Relaxed structures from a DFT study of Ti(CH3)Cl adsorbed on Al-terminated γ-TiAl(110)

They can include metastable forms and reference structures, such as a clean host or a free molecule. Learned potentials proposed many of the starting structures, and made any amorphous part.

A slab (Al48CClH3Ti37, net moment 0.3 μB), relaxed in rev-vdW-DF2 with the first 48 atoms held:
90
Lattice="12.1905 0 0 -4.0635 11.2331 0 0 0 25" pbc="T T F"
Al 0 1.404 6
Al 4.064 1.404 6
Al 8.127 1.404 6
Al 0 4.212 6
Al 4.064 4.212 6
Al 8.127 4.212 6
Al 0 7.021 6
Al 4.064 7.021 6
Al 8.127 7.021 6
Al 0 9.829 6
Al 4.064 9.829 6
Al 8.127 9.829 6
Ti 2.032 0 7.404
Ti 6.095 0 7.404
Ti 10.159 0 7.404
Ti 2.032 2.808 7.404
Ti 6.095 2.808 7.404
Ti 10.159 2.808 7.404
Ti -2.032 5.617 7.404
Ti 2.032 5.617 7.404
Ti 6.095 5.617 7.404
Ti -2.032 8.425 7.404
Ti 2.032 8.425 7.404
Ti 6.095 8.425 7.404
Al 0 1.404 8.808
Al 4.064 1.404 8.808
Al 8.127 1.404 8.808
Al 0 4.212 8.808
Al 4.064 4.212 8.808
Al 8.127 4.212 8.808
Al 0 7.021 8.808
Al 4.064 7.021 8.808
Al 8.127 7.021 8.808
Al 0 9.829 8.808
Al 4.064 9.829 8.808
Al 8.127 9.829 8.808
Ti 2.032 0 10.212
Ti 6.095 0 10.212
Ti 10.159 0 10.212
Ti 2.032 2.808 10.212
Ti 6.095 2.808 10.212
Ti 10.159 2.808 10.212
Ti -2.032 5.617 10.212
Ti 2.032 5.617 10.212
Ti 6.095 5.617 10.212
Ti -2.032 8.425 10.212
Ti 2.032 8.425 10.212
Ti 6.095 8.425 10.212
Al 0.004 1.407 11.643
Al 4.069 1.416 11.625
Al 8.113 1.403 11.622
Al -0.003 4.203 11.636
Al 4.068 4.217 11.637
Al 8.127 4.21 11.628
Al -0.004 7.015 11.634
Al 4.069 7.026 11.639
Al 8.128 7.027 11.63
Al -0.001 9.816 11.625
Al 4.058 9.818 11.642
Al 8.139 9.833 11.635
Ti 2.104 0 13.035
Ti 10.136 0.001 13.033
Ti 2.027 5.613 13.049
Ti 6.102 5.63 13.04
Ti 10.159 5.599 13.033
Ti 1.983 11.231 13.028
Ti 2.043 2.804 13.051
Ti 6.119 2.801 13.056
Ti 10.132 2.782 13.062
Ti -2.044 8.435 13.056
Ti 2.02 8.421 13.051
Ti 6.119 8.45 13.083
Al 8.144 7.006 14.342
Al 0.047 1.412 14.378
Al 4.081 1.415 14.375
Al -0.003 4.202 14.361
Al 4.076 4.215 14.358
Al 8.121 4.22 14.351
Al -0.012 7.013 14.36
Al 4.059 7.022 14.36
Al -0.006 9.818 14.38
Al 4.013 9.817 14.391
Al 8.052 1.396 14.45
Al 8.206 9.838 14.482
Ti 6.162 11.172 15.625
C 7.605 9.918 16.613
H 8.483 9.291 16.833
Cl 8.747 1.297 16.864
H 6.718 9.324 16.942
H 7.717 10.818 17.264

A slab (Al48CClH3Ti37, net moment 0.3 μB), relaxed in rev-vdW-DF2 with the first 48 atoms held:
90
Lattice="12.1905 0 0 -4.0635 11.2331 0 0 0 25" pbc="T T F"
Al 0 1.404 6
Al 4.064 1.404 6
Al 8.127 1.404 6
Al 0 4.212 6
Al 4.064 4.212 6
Al 8.127 4.212 6
Al 0 7.021 6
Al 4.064 7.021 6
Al 8.127 7.021 6
Al 0 9.829 6
Al 4.064 9.829 6
Al 8.127 9.829 6
Ti 2.032 0 7.404
Ti 6.095 0 7.404
Ti 10.159 0 7.404
Ti 2.032 2.808 7.404
Ti 6.095 2.808 7.404
Ti 10.159 2.808 7.404
Ti -2.032 5.617 7.404
Ti 2.032 5.617 7.404
Ti 6.095 5.617 7.404
Ti -2.032 8.425 7.404
Ti 2.032 8.425 7.404
Ti 6.095 8.425 7.404
Al 0 1.404 8.808
Al 4.064 1.404 8.808
Al 8.127 1.404 8.808
Al 0 4.212 8.808
Al 4.064 4.212 8.808
Al 8.127 4.212 8.808
Al 0 7.021 8.808
Al 4.064 7.021 8.808
Al 8.127 7.021 8.808
Al 0 9.829 8.808
Al 4.064 9.829 8.808
Al 8.127 9.829 8.808
Ti 2.032 0 10.212
Ti 6.095 0 10.212
Ti 10.159 0 10.212
Ti 2.032 2.808 10.212
Ti 6.095 2.808 10.212
Ti 10.159 2.808 10.212
Ti -2.032 5.617 10.212
Ti 2.032 5.617 10.212
Ti 6.095 5.617 10.212
Ti -2.032 8.425 10.212
Ti 2.032 8.425 10.212
Ti 6.095 8.425 10.212
Al -0.001 1.411 11.641
Al 4.061 1.393 11.629
Al 8.133 1.412 11.643
Al 0.012 4.211 11.642
Al 4.066 4.197 11.618
Al 8.114 4.198 11.628
Al 0.003 7.018 11.644
Al 4.068 7.033 11.613
Al 8.12 7.03 11.621
Al -0.006 9.814 11.633
Al 4.067 9.843 11.63
Al 8.131 9.825 11.637
Ti 2.047 2.808 13.048
Ti 6.086 2.803 13.047
Ti 2.118 5.612 13.022
Ti 6.05 5.612 13.003
Ti 2.055 8.42 13.033
Ti 6.081 8.437 13.03
Ti -2.022 11.207 13.036
Ti 2.018 11.228 13.037
Ti 10.166 0.026 13.055
Ti 10.15 2.848 13.128
Ti 10.113 5.588 13.052
Ti -2.042 8.377 13.098
Al 8.05 7.027 14.332
Al 0.028 1.393 14.35
Al 4.061 1.393 14.363
Al 8.108 1.404 14.365
Al 4.072 4.201 14.38
Al 0.07 7.024 14.364
Al 4.08 7.028 14.361
Al 0.014 9.818 14.358
Al 4.062 9.84 14.355
Al 8.117 9.827 14.364
Al 0.125 4.205 14.473
Al 8.003 4.207 14.467
Ti -1.931 5.453 15.606
C -0.276 4.38 16.606
H 0.763 4.041 16.75
Cl 8.359 4.786 16.895
H -0.93 3.617 17.067
H -0.327 5.327 17.198
